Relaxed structures from a DFT study of an N dangling bond (backed by three Ga) near the interface of SiO2 on the polar faces of GaN

They can include metastable forms and reference structures, such as a clean host or a free molecule. Learned potentials proposed many of the starting structures, and made any amorphous part.

A periodic cell (Ga79H5N75O73Si33, net moment 1 μB), relaxed in HSE06:
265
Lattice="11.4786 0 0 -0.4415 11.4701 0 0.483 -0.349 25.1699" pbc="T T T"
N 2.304 8.859 0.449
N 8.459 7.216 0.513
N 4.585 11.123 0.617
N 9.384 4.199 0.703
N 3.226 5.745 0.723
N 0.122 6.493 0.726
N 5.412 8.024 0.7
N 6.247 4.892 0.751
N 10.71 9.575 0.836
N 1.89 0.467 0.858
N 10.317 1.197 0.913
N 1.006 3.479 0.857
N 7.729 10.351 0.87
N 4.1 2.731 0.969
N 7.197 1.935 1.115
Ga 4.07 9.357 1.228
Ga 8.012 5.443 1.267
Ga 1.883 7.074 1.272
Ga 10.255 7.747 1.259
Ga 7.2 8.549 1.337
Ga 1.029 10.097 1.325
Ga 6.752 0.098 1.371
Ga 3.717 0.893 1.363
Ga 9.008 2.455 1.442
Ga 2.758 4.009 1.438
Ga 11.125 4.755 1.369
Ga 4.998 6.217 1.375
Ga 0.567 1.712 1.504
Ga 5.847 3.221 1.545
Ga 9.458 10.9 1.506
N 10.249 7.784 3.248
N 4.088 9.326 3.227
N 3.675 0.9 3.34
N 11.144 4.734 3.325
N 8.056 5.505 3.259
N 4.983 6.267 3.317
N 1.896 7.055 3.254
N 7.187 8.541 3.288
N 1.02 10.077 3.287
N 6.747 0.121 3.351
N 0.582 1.686 3.424
N 8.958 2.45 3.401
N 2.761 3.988 3.371
N 9.418 10.854 3.427
N 5.854 3.209 3.459
Ga 0.118 6.532 3.907
Ga 8.505 7.269 3.941
Ga 5.41 8.059 3.927
Ga 2.346 8.823 3.935
Ga 1.908 0.383 3.969
Ga 10.29 1.177 4.032
Ga 7.186 1.908 4.001
Ga 4.072 2.688 4.012
Ga 0.995 3.483 3.999
Ga 9.373 4.255 3.969
Ga 6.313 5.014 3.988
Ga 3.213 5.779 3.95
Ga 10.741 9.547 3.951
Ga 7.634 10.321 3.973
Ga 4.539 11.087 3.964
N 1.891 0.385 5.922
N 7.171 1.92 5.941
N 0.994 3.467 5.93
N 9.368 4.251 5.918
N 6.302 5.01 5.932
N 3.225 5.768 5.896
N 0.124 6.527 5.879
N 8.503 7.281 5.903
N 5.422 8.055 5.899
N 2.348 8.832 5.896
N 10.745 9.56 5.903
N 7.633 10.326 5.928
N 4.541 11.094 5.927
N 10.284 1.167 5.975
N 4.071 2.698 5.959
Ga 8.935 2.456 6.535
Ga 11.145 4.736 6.531
Ga 1.903 7.042 6.505
Ga 10.268 7.794 6.538
Ga 9.412 10.821 6.545
Ga 6.753 0.133 6.564
Ga 3.647 0.896 6.557
Ga 0.593 1.677 6.567
Ga 5.856 3.221 6.552
Ga 2.746 4 6.558
Ga 8.05 5.514 6.594
Ga 4.98 6.276 6.573
Ga 7.185 8.55 6.569
Ga 4.109 9.314 6.574
Ga 1.012 10.084 6.574
N 1.925 7.045 8.432
N 6.762 0.138 8.521
N 3.64 0.901 8.507
N 0.605 1.668 8.522
N 8.918 2.454 8.462
N 5.842 3.229 8.5
N 2.715 4.011 8.497
N 11.138 4.715 8.473
N 4.986 6.272 8.535
N 10.26 7.798 8.491
N 7.195 8.556 8.534
N 4.124 9.314 8.549
N 1.013 10.091 8.55
N 9.432 10.809 8.494
N 8.029 5.51 8.556
Ga 10.265 1.173 9.009
Ga 0.156 6.52 8.998
Ga 7.161 1.948 9.125
Ga 4.047 2.728 9.058
Ga 9.369 4.22 9.125
Ga 2.33 8.795 9.139
Ga 4.544 11.132 9.12
Ga 1.904 0.394 9.225
Ga 0.973 3.46 9.183
Ga 6.261 4.984 9.237
Ga 3.211 5.773 9.175
Ga 8.508 7.284 9.197
Ga 5.459 8.025 9.203
Ga 10.745 9.543 9.204
Ga 7.671 10.341 9.162
N 10.23 1.184 10.884
N 3.984 2.759 10.941
N 0.218 6.521 10.863
N 7.121 1.957 11.072
N 9.352 4.206 11.062
N 3.223 5.766 11.098
N 2.37 8.801 11.086
N 7.738 10.369 11.109
N 4.531 11.151 11.102
N 0.893 3.43 11.204
N 6.213 4.955 11.249
N 8.505 7.271 11.173
N 5.481 8.052 11.221
N 10.788 9.486 11.244
N 1.927 0.406 11.28
Ga 4.125 9.34 11.462
Ga 11.099 4.843 11.598
Ga 6.796 0.161 11.69
Ga 3.744 1.048 11.726
Ga 0.431 1.573 11.692
Ga 8.919 2.415 11.653
Ga 5.715 3.119 11.717
Ga 10.344 7.596 11.662
Ga 9.536 10.909 11.668
Ga 2.712 3.998 11.782
Ga 8.016 5.449 11.765
Ga 1.89 7 11.776
Ga 7.267 8.622 11.879
Ga 1.093 10.034 11.917
Ga 4.909 6.268 11.955
O 10.622 6.042 13.05
O 10.958 0.334 13.17
O 4.873 2.057 13.201
H 2.721 3.929 13.311
H 1.668 6.939 13.29
O 6.645 -0.149 13.432
O 8.948 1.997 13.416
O 8.183 5.305 13.554
O 7.395 8.956 13.669
O 1.48 9.769 13.661
O 4.785 6.381 13.78
Si 9.826 0.934 14.238
Si 9.601 5.578 14.24
Si 7.071 10.373 14.389
O 8.499 11.13 14.727
Si 4.948 2.424 14.806
O 6.051 3.629 14.882
O 3.15 8.067 14.92
Si 2.38 9.486 14.949
O 10.14 4.252 14.963
O 3.546 10.625 14.974
Si 3.924 6.663 15.116
O 3.5 2.912 15.329
O 2.811 5.478 15.31
O 9.613 6.821 15.275
O 10.584 1.682 15.452
O 5.411 1.195 15.733
O 0.974 3.5 15.682
O 6.108 10.254 15.7
Si 10.887 3.203 15.93
Si 2.484 4.021 15.926
O 7.367 5.827 16.034
Si 4.738 11.077 15.978
Si 6.772 4.302 16.17
O 1.52 9.558 16.301
Si 8.514 6.93 16.441
O 4.782 6.764 16.53
O 7.898 3.285 16.708
O 8.182 8.505 16.668
O 10.492 9.849 16.858
O 5.622 4.431 17.307
O 10.343 3.338 17.466
O 2.613 4.119 17.51
Si 0.485 9.575 17.51
Si 9.016 9.634 17.494
O 4.25 10.801 17.492
O 8.109 10.958 17.686
Si 5.268 5.923 17.851
O 9.111 6.45 17.864
Si 8.817 3.191 18.047
O 0.527 8.152 18.304
O 0.897 10.779 18.529
O 6.6 6.416 18.683
O 8.571 1.808 18.822
Si 2.747 4.858 18.919
O 4.061 5.811 18.912
Si 4.885 -0.193 19.026
Si 8.013 0.305 18.994
O 9.376 9.189 19.014
O 8.356 4.349 19.092
Si 8.132 5.956 19.059
O 6.426 0.257 19.157
O 1.46 5.79 19.219
O 3.999 1.141 19.287
Si 0.989 7.289 19.599
O 2.913 3.64 19.946
O 4.03 10.031 20.004
Si 1.195 -0.15 20.055
O 2.262 8.038 20.247
O 1.645 1.389 20.267
Si 3.126 2.084 20.282
O 8.159 11.078 20.339
O 8.598 6.611 20.449
Si 9.434 10.097 20.36
O 10.701 11.086 20.489
O 11.226 7.13 20.649
Si 2.872 9.367 20.939
O 1.689 10.461 21.045
Si 9.762 7.358 21.293
O 9.472 8.942 21.473
O 3.941 2.177 21.671
O 5.367 0.049 22.34
O 3.247 8.931 22.465
Si 4.822 1.475 22.808
O 9.645 6.761 22.818
O 5.729 8.977 23.434
O 4.952 4.518 23.503
O 11.059 4.615 23.549
O 1.145 7.641 23.521
O 6.008 2.25 23.59
O 9.81 2.247 23.613
O 8.366 4.417 23.646
O 2.347 5.041 23.572
O 1.124 1.177 23.749
O 6.974 6.582 23.663
O 4.271 6.934 23.822
O 8.318 8.65 23.841
Si 2.307 8.696 23.786
Ga 5.609 10.722 23.794
O 9.906 10.657 23.845
O 7.787 -0.223 23.89
Ga 0.783 5.897 23.934
Si 8.526 7.065 23.943
O 1.655 10.191 23.886
O 3.7 1.017 23.953
Si 9.798 3.779 24.047
Ga 6.613 3.986 23.97
Ga 10.854 0.896 24.105
Si 3.793 5.397 24.095
Si 5.739 7.573 24.099
Si 2.315 0.269 24.269
Si 8.446 10.176 24.274
H 1.499 3.072 25.005
H 11.137 9.351 24.992
H 4.677 2.396 25.125

A periodic cell (Ga79H5N75O73Si33, charge -1), relaxed in HSE06:
265
Lattice="11.4786 0 0 -0.4415 11.4701 0 0.483 -0.349 25.1699" pbc="T T T"
N 8.465 7.215 0.524
N 2.315 8.862 0.457
N 4.602 11.136 0.618
N 9.4 4.197 0.713
N 3.231 5.75 0.747
N 0.134 6.496 0.747
N 5.417 8.024 0.711
N 6.254 4.89 0.778
N 10.714 9.58 0.845
N 7.717 10.377 0.847
N 1.896 0.473 0.869
N 10.313 1.213 0.929
N 1.02 3.483 0.873
N 7.2 1.966 1.04
N 4.119 2.74 0.989
Ga 4.092 9.377 1.226
Ga 8.02 5.432 1.271
Ga 1.895 7.079 1.285
Ga 10.258 7.749 1.262
Ga 7.203 8.576 1.329
Ga 1.035 10.103 1.328
Ga 6.781 0.207 1.364
Ga 3.735 0.903 1.362
Ga 8.929 2.437 1.44
Ga 11.126 4.749 1.379
Ga 5.014 6.209 1.386
Ga 0.561 1.717 1.511
Ga 2.777 4.005 1.453
Ga 9.447 10.913 1.497
Ga 5.915 3.171 1.554
N 4.093 9.331 3.232
N 3.683 0.903 3.349
N 11.155 4.742 3.338
N 8.066 5.507 3.271
N 4.99 6.276 3.331
N 1.904 7.062 3.269
N 10.256 7.788 3.256
N 7.198 8.545 3.287
N 1.027 10.081 3.293
N 6.752 0.107 3.375
N 0.594 1.688 3.435
N 8.99 2.46 3.436
N 2.765 3.993 3.389
N 9.422 10.857 3.427
N 5.848 3.226 3.495
Ga 7.198 1.913 3.948
Ga 0.126 6.537 3.907
Ga 8.51 7.27 3.936
Ga 5.419 8.068 3.921
Ga 2.355 8.83 3.935
Ga 10.743 9.554 3.945
Ga 1.92 0.389 3.966
Ga 10.296 1.184 4.031
Ga 4.084 2.695 4.014
Ga 1.001 3.486 4.002
Ga 9.383 4.252 3.974
Ga 6.319 5.014 3.989
Ga 3.223 5.783 3.953
Ga 7.636 10.327 3.971
Ga 4.554 11.092 3.962
N 1.898 0.387 5.927
N 7.179 1.923 5.931
N 0.999 3.471 5.939
N 9.376 4.26 5.933
N 6.31 5.019 5.944
N 3.232 5.772 5.905
N 0.131 6.531 5.887
N 8.51 7.286 5.907
N 5.429 8.06 5.903
N 2.355 8.835 5.903
N 10.752 9.562 5.906
N 7.644 10.326 5.937
N 4.545 11.096 5.938
N 10.295 1.165 5.987
N 4.073 2.7 5.972
Ga 6.762 0.143 6.547
Ga 8.937 2.458 6.518
Ga 5.867 3.22 6.533
Ga 11.15 4.74 6.531
Ga 1.91 7.046 6.503
Ga 10.273 7.798 6.533
Ga 9.419 10.824 6.542
Ga 3.654 0.899 6.554
Ga 0.599 1.678 6.563
Ga 2.753 4.003 6.555
Ga 8.058 5.519 6.592
Ga 4.988 6.281 6.569
Ga 7.192 8.555 6.566
Ga 4.117 9.319 6.571
Ga 1.019 10.087 6.568
N 1.93 7.048 8.436
N 6.769 0.141 8.518
N 3.645 0.903 8.511
N 0.612 1.671 8.527
N 8.924 2.456 8.459
N 5.848 3.232 8.496
N 2.721 4.016 8.501
N 11.145 4.719 8.48
N 4.99 6.276 8.538
N 10.265 7.8 8.494
N 7.201 8.558 8.538
N 9.438 10.811 8.499
N 8.036 5.514 8.562
N 4.13 9.316 8.555
N 1.018 10.094 8.551
Ga 10.27 1.177 9.001
Ga 4.055 2.732 9.047
Ga 0.161 6.523 8.996
Ga 7.167 1.951 9.113
Ga 9.374 4.221 9.118
Ga 2.335 8.798 9.134
Ga 4.553 11.136 9.11
Ga 1.91 0.396 9.217
Ga 0.98 3.464 9.176
Ga 6.266 4.985 9.227
Ga 3.217 5.776 9.171
Ga 8.514 7.287 9.193
Ga 5.465 8.026 9.198
Ga 10.75 9.546 9.197
Ga 7.675 10.345 9.154
N 10.236 1.187 10.883
N 3.989 2.761 10.936
N 0.222 6.524 10.865
N 7.126 1.958 11.068
N 9.357 4.207 11.061
N 3.228 5.769 11.098
N 2.373 8.803 11.087
N 7.742 10.371 11.107
N 4.536 11.153 11.098
N 0.899 3.434 11.203
N 6.216 4.958 11.249
N 8.51 7.273 11.176
N 5.486 8.053 11.223
N 10.792 9.488 11.241
N 1.93 0.407 11.283
Ga 4.13 9.343 11.45
Ga 8.922 2.416 11.648
Ga 11.102 4.845 11.593
Ga 6.799 0.162 11.682
Ga 3.748 1.049 11.715
Ga 0.439 1.58 11.674
Ga 5.72 3.121 11.705
Ga 10.348 7.602 11.654
Ga 9.539 10.91 11.661
Ga 2.719 4 11.776
Ga 8.02 5.45 11.758
Ga 1.894 7.003 11.774
Ga 7.271 8.625 11.874
Ga 1.094 10.034 11.912
Ga 4.914 6.27 11.95
O 10.629 6.035 13.054
O 10.945 0.318 13.173
O 4.87 2.054 13.196
H 2.73 3.93 13.306
H 1.673 6.938 13.287
O 6.642 -0.148 13.426
O 8.946 1.996 13.413
O 8.184 5.301 13.549
O 7.394 8.957 13.667
O 1.465 9.756 13.66
O 4.781 6.383 13.78
Si 9.819 0.927 14.234
Si 9.601 5.573 14.235
Si 7.063 10.373 14.384
O 8.484 11.133 14.738
Si 4.941 2.417 14.798
O 6.044 3.623 14.881
O 3.143 8.063 14.929
Si 2.367 9.479 14.947
O 10.132 4.249 14.969
O 3.529 10.622 14.97
Si 3.918 6.659 15.114
O 3.494 2.906 15.325
O 2.804 5.472 15.302
O 9.606 6.817 15.272
O 10.579 1.676 15.448
O 5.401 1.188 15.728
O 0.968 3.494 15.68
O 6.092 10.245 15.69
Si 10.881 3.196 15.928
Si 2.478 4.016 15.919
O 7.357 5.82 16.028
Si 4.725 11.07 15.971
Si 6.765 4.295 16.167
O 1.502 9.551 16.296
Si 8.504 6.921 16.436
O 4.771 6.752 16.532
O 7.893 3.279 16.703
O 8.166 8.495 16.664
O 10.473 9.842 16.852
O 5.616 4.42 17.305
O 10.337 3.327 17.465
O 2.611 4.118 17.501
Si 0.466 9.564 17.505
Si 8.998 9.627 17.491
O 4.239 10.79 17.484
O 8.086 10.949 17.679
Si 5.259 5.911 17.852
O 9.101 6.439 17.857
Si 8.809 3.182 18.044
O 0.505 8.138 18.291
O 0.879 10.766 18.523
O 6.592 6.406 18.679
O 8.559 1.796 18.813
Si 2.734 4.849 18.916
O 4.053 5.797 18.914
Si 4.866 -0.199 19.02
Si 7.994 0.296 18.99
O 9.356 9.181 19.008
O 6.406 0.257 19.148
O 8.347 4.34 19.087
Si 8.125 5.947 19.057
O 1.448 5.785 19.205
O 3.974 1.133 19.263
Si 0.973 7.283 19.591
O 2.886 3.626 19.935
O 4.012 10.024 19.992
Si 1.177 -0.165 20.051
O 1.622 1.377 20.248
O 2.25 8.036 20.222
Si 3.103 2.069 20.272
O 8.138 11.065 20.33
O 8.592 6.605 20.442
Si 9.415 10.086 20.359
O 10.681 11.076 20.475
O 11.213 7.124 20.64
Si 2.86 9.356 20.938
O 1.672 10.447 21.037
Si 9.753 7.346 21.299
O 9.461 8.931 21.467
O 3.917 2.154 21.652
O 5.297 0.009 22.356
O 3.238 8.898 22.448
Si 4.802 1.461 22.8
O 9.635 6.744 22.811
O 6.02 2.231 23.508
O 1.15 7.646 23.535
O 5.709 8.974 23.454
O 9.864 2.272 23.564
O 4.968 4.493 23.562
O 11.06 4.644 23.561
O 2.36 5.039 23.588
O 7.814 -0.277 23.737
O 8.371 4.416 23.668
O 6.976 6.585 23.668
O 1.118 1.165 23.757
O 4.277 6.921 23.829
O 8.347 8.634 23.846
Si 2.323 8.693 23.797
Ga 5.628 10.731 23.801
O 1.699 10.201 23.883
O 9.929 10.655 23.856
O 3.684 1.066 23.967
Ga 6.633 3.919 24.019
Ga 0.8 5.899 23.962
Si 8.528 7.049 23.955
Ga 10.843 0.906 24.131
Si 9.811 3.782 24.062
Si 3.807 5.385 24.124
Si 5.741 7.568 24.113
Si 2.32 0.28 24.283
Si 8.455 10.172 24.251
H 1.514 3.075 25.022
H 11.136 9.357 25.001
H 4.69 2.405 25.145

A periodic cell (Ga79H5N75O73Si33, charge +1), relaxed in HSE06:
265
Lattice="11.4786 0 0 -0.4415 11.4701 0 0.483 -0.349 25.1699" pbc="T T T"
N 2.306 8.857 0.445
N 8.46 7.216 0.51
N 4.583 11.12 0.622
N 9.382 4.199 0.705
N 3.228 5.742 0.715
N 0.121 6.491 0.716
N 5.413 8.021 0.698
N 1.009 3.477 0.85
N 6.25 4.886 0.752
N 10.713 9.571 0.83
N 1.89 0.464 0.855
N 10.32 1.192 0.911
N 7.733 10.345 0.88
N 4.106 2.725 0.971
N 7.203 1.92 1.173
Ga 4.067 9.347 1.226
Ga 8.013 5.449 1.262
Ga 1.882 7.071 1.263
Ga 10.257 7.743 1.253
Ga 7.2 8.54 1.335
Ga 1.032 10.091 1.319
Ga 6.752 0.078 1.357
Ga 3.711 0.889 1.361
Ga 9.02 2.454 1.417
Ga 2.759 4.009 1.431
Ga 11.131 4.756 1.36
Ga 4.994 6.216 1.373
Ga 0.574 1.711 1.498
Ga 5.848 3.22 1.545
Ga 9.467 10.892 1.502
N 1.895 7.053 3.247
N 10.247 7.782 3.243
N 4.086 9.325 3.224
N 3.669 0.9 3.338
N 11.141 4.732 3.317
N 8.052 5.508 3.255
N 4.98 6.267 3.313
N 7.184 8.541 3.286
N 1.018 10.076 3.282
N 6.745 0.131 3.357
N 0.578 1.686 3.418
N 8.942 2.444 3.4
N 2.758 3.987 3.365
N 9.419 10.85 3.422
N 5.855 3.209 3.469
Ga 3.21 5.779 3.949
Ga 0.118 6.532 3.903
Ga 8.507 7.272 3.941
Ga 5.406 8.059 3.929
Ga 2.342 8.82 3.934
Ga 10.745 9.54 3.95
Ga 1.903 0.379 3.969
Ga 10.297 1.164 4.027
Ga 7.178 1.908 4.02
Ga 4.057 2.687 4.011
Ga 0.992 3.483 3.996
Ga 9.372 4.268 3.959
Ga 6.311 5.026 3.989
Ga 7.643 10.312 3.97
Ga 4.524 11.083 3.962
N 1.888 0.385 5.918
N 7.167 1.921 5.948
N 0.992 3.467 5.925
N 9.364 4.246 5.907
N 6.297 5.008 5.93
N 3.222 5.768 5.893
N 0.12 6.526 5.874
N 8.5 7.28 5.899
N 5.418 8.054 5.896
N 2.344 8.833 5.892
N 10.741 9.56 5.899
N 7.627 10.329 5.921
N 4.54 11.095 5.922
N 10.278 1.169 5.966
N 4.07 2.699 5.955
Ga 8.933 2.457 6.542
Ga 11.145 4.737 6.529
Ga 1.899 7.043 6.505
Ga 10.265 7.794 6.539
Ga 9.409 10.82 6.546
Ga 6.748 0.131 6.573
Ga 3.643 0.895 6.558
Ga 0.593 1.678 6.568
Ga 5.85 3.223 6.562
Ga 2.742 4.002 6.559
Ga 8.047 5.515 6.594
Ga 4.973 6.278 6.576
Ga 7.18 8.547 6.571
Ga 4.105 9.312 6.575
Ga 1.009 10.084 6.578
N 1.921 7.045 8.431
N 6.758 0.138 8.521
N 3.637 0.901 8.504
N 0.6 1.668 8.518
N 8.915 2.454 8.462
N 5.838 3.229 8.502
N 2.711 4.009 8.497
N 11.133 4.714 8.469
N 4.982 6.271 8.535
N 10.256 7.798 8.488
N 7.191 8.557 8.53
N 4.121 9.315 8.544
N 1.009 10.092 8.549
N 9.427 10.81 8.489
N 8.026 5.508 8.551
Ga 10.262 1.172 9.014
Ga 0.151 6.521 8.998
Ga 7.157 1.947 9.132
Ga 4.044 2.727 9.063
Ga 9.365 4.221 9.13
Ga 2.328 8.797 9.14
Ga 4.539 11.131 9.128
Ga 1.901 0.395 9.232
Ga 0.967 3.458 9.188
Ga 6.257 4.984 9.244
Ga 3.207 5.773 9.175
Ga 8.505 7.285 9.198
Ga 5.455 8.027 9.207
Ga 10.742 9.542 9.21
Ga 7.668 10.34 9.167
N 10.227 1.183 10.885
N 3.981 2.758 10.944
N 0.214 6.52 10.862
N 7.118 1.957 11.074
N 9.35 4.207 11.062
N 3.219 5.764 11.101
N 2.368 8.802 11.085
N 7.736 10.369 11.108
N 4.528 11.151 11.105
N 0.888 3.428 11.206
N 6.21 4.955 11.249
N 8.502 7.271 11.17
N 5.477 8.053 11.22
N 10.785 9.486 11.245
N 1.925 0.407 11.279
Ga 4.122 9.341 11.474
Ga 11.095 4.844 11.605
Ga 6.795 0.16 11.696
Ga 3.744 1.048 11.739
Ga 0.425 1.568 11.708
Ga 8.916 2.415 11.658
Ga 5.714 3.118 11.726
Ga 10.34 7.594 11.671
Ga 9.533 10.909 11.674
Ga 2.708 3.995 11.779
Ga 8.013 5.45 11.77
Ga 1.886 7.003 11.769
Ga 7.264 8.621 11.883
Ga 1.09 10.035 11.922
Ga 4.91 6.268 11.96
O 10.618 6.051 13.048
O 10.966 0.346 13.167
O 4.873 2.055 13.2
H 2.717 3.924 13.311
H 1.659 6.937 13.286
O 6.644 -0.155 13.434
O 8.947 1.996 13.416
O 8.185 5.305 13.554
O 7.397 8.952 13.669
O 1.483 9.771 13.661
O 4.787 6.381 13.779
Si 9.829 0.938 14.242
Si 9.601 5.58 14.245
Si 7.075 10.369 14.393
O 8.507 11.125 14.715
Si 4.95 2.425 14.809
O 6.053 3.63 14.88
O 3.144 8.061 14.907
O 10.149 4.251 14.953
Si 2.384 9.486 14.951
O 3.555 10.618 14.972
Si 3.924 6.662 15.116
O 3.499 2.912 15.322
O 2.811 5.474 15.298
O 9.617 6.823 15.277
O 10.583 1.684 15.455
O 5.413 1.194 15.731
O 0.977 3.498 15.686
O 6.116 10.256 15.705
Si 10.89 3.206 15.932
Si 2.486 4.02 15.928
O 7.371 5.829 16.033
Si 4.743 11.076 15.98
Si 6.774 4.304 16.17
O 1.528 9.56 16.304
Si 8.517 6.932 16.444
O 4.778 6.766 16.528
O 7.9 3.287 16.708
O 8.189 8.508 16.669
O 10.499 9.852 16.86
O 5.622 4.435 17.304
O 10.344 3.346 17.466
O 2.623 4.125 17.509
Si 0.492 9.579 17.513
Si 9.024 9.636 17.497
O 4.253 10.804 17.494
O 8.117 10.96 17.689
Si 5.27 5.927 17.85
O 9.114 6.453 17.867
Si 8.818 3.195 18.048
O 0.536 8.157 18.308
O 0.902 10.783 18.534
O 6.602 6.42 18.681
O 8.576 1.811 18.824
Si 2.753 4.862 18.92
O 4.065 5.817 18.915
Si 4.893 -0.19 19.027
Si 8.02 0.308 18.995
O 9.386 9.191 19.017
O 8.355 4.351 19.095
Si 8.133 5.958 19.059
O 6.433 0.257 19.16
O 1.465 5.791 19.222
O 4.007 1.143 19.296
Si 0.994 7.29 19.6
O 2.921 3.644 19.948
O 4.037 10.034 20.007
Si 1.201 -0.146 20.058
O 1.652 1.393 20.276
Si 3.131 2.089 20.283
O 2.266 8.037 20.258
O 8.166 11.082 20.343
Si 9.441 10.101 20.361
O 8.599 6.613 20.453
O 10.708 11.089 20.501
O 11.231 7.132 20.652
Si 2.876 9.37 20.936
O 1.696 10.466 21.051
Si 9.766 7.363 21.286
O 9.473 8.946 21.478
O 3.946 2.186 21.679
O 5.392 0.062 22.334
O 3.253 8.944 22.469
Si 4.825 1.477 22.807
O 9.65 6.765 22.819
O 5.736 8.982 23.439
O 4.954 4.519 23.492
O 1.145 7.639 23.517
O 6.003 2.249 23.62
O 9.791 2.236 23.635
O 8.365 4.418 23.648
O 11.062 4.602 23.551
O 2.346 5.037 23.569
O 6.977 6.581 23.663
O 1.129 1.183 23.753
O 4.274 6.934 23.817
Si 2.305 8.697 23.776
O 8.31 8.655 23.844
Ga 5.604 10.723 23.787
O 9.903 10.657 23.848
O 7.781 -0.205 23.942
Ga 0.781 5.895 23.918
Si 8.528 7.069 23.936
O 1.639 10.186 23.89
O 3.708 0.998 23.952
Si 9.794 3.776 24.042
Ga 6.612 3.991 23.959
Ga 10.861 0.894 24.088
Si 3.793 5.396 24.085
Si 5.74 7.572 24.095
Si 2.316 0.263 24.263
Si 8.446 10.177 24.282
H 1.502 3.072 24.998
H 11.144 9.344 24.986
H 4.699 2.388 25.127
